Relaxed surfaces of TaHf2Ba4O10 (I4/mmm)

Miller indices refer to the conventional cell with roughly a = 4.1 Å, c = 30.1 Å. A slab's termination, or an adsorbate's site, needn't be the most stable one. Unless it was free, the lattice is the bulk crystal's, which may come from another functional.

A (001) slab with Ba2TaO4 beyond the crystal's formula (Ba6Hf2O14Ta2, net moment 0.5 μB), relaxed in r2SCAN:
24
Lattice="4.1448 0 0 0 4.1448 0 0 0 34.891" pbc="T T F"
Ba 0 0 7.928
O 2.072 2.072 7.979
O 2.072 0 9.924
O 0 2.072 9.924
Ta 2.072 2.072 9.904
O 2.072 2.072 11.942
Ba 0 0 11.976
O 2.072 0 14.045
O 0 2.072 14.045
Hf 2.072 2.072 14.099
Ba 0 0 16.07
O 2.072 2.072 16.166
O 0 0 18.725
Ba 2.072 2.072 18.821
Hf 0 0 20.792
O 2.072 0 20.846
O 0 2.072 20.846
O 0 0 22.95
Ba 2.072 2.072 22.915
Ta 0 0 24.987
O 2.072 0 24.967
O 0 2.072 24.967
O 0 0 26.912
Ba 2.072 2.072 26.963

A (001) slab with Ba4Hf2O8 beyond the crystal's formula (Ba8Hf4O18Ta, net moment 0.5 μB), relaxed in r2SCAN:
31
Lattice="4.1448 0 0 0 4.1448 0 0 0 41.7953" pbc="T T F"
O 0 0 7.934
Ba 2.072 2.072 7.944
Hf 0 0 9.967
O 2.072 0 9.999
O 0 2.072 9.999
Ba 2.072 2.072 11.966
O 0 0 12.135
Ba 0 0 14.738
O 2.072 2.072 14.67
Hf 2.072 2.072 16.72
O 2.072 0 16.791
O 0 2.072 16.791
Ba 0 0 18.846
O 2.072 2.072 18.892
O 2.072 0 20.898
O 0 2.072 20.898
Ta 2.072 2.072 20.898
Ba 0 0 22.949
O 2.072 2.072 22.903
O 2.072 0 25.004
O 0 2.072 25.004
Hf 2.072 2.072 25.075
Ba 0 0 27.057
O 2.072 2.072 27.126
O 0 0 29.66
Ba 2.072 2.072 29.829
Hf 0 0 31.828
O 2.072 0 31.797
O 0 2.072 31.797
O 0 0 33.862
Ba 2.072 2.072 33.852
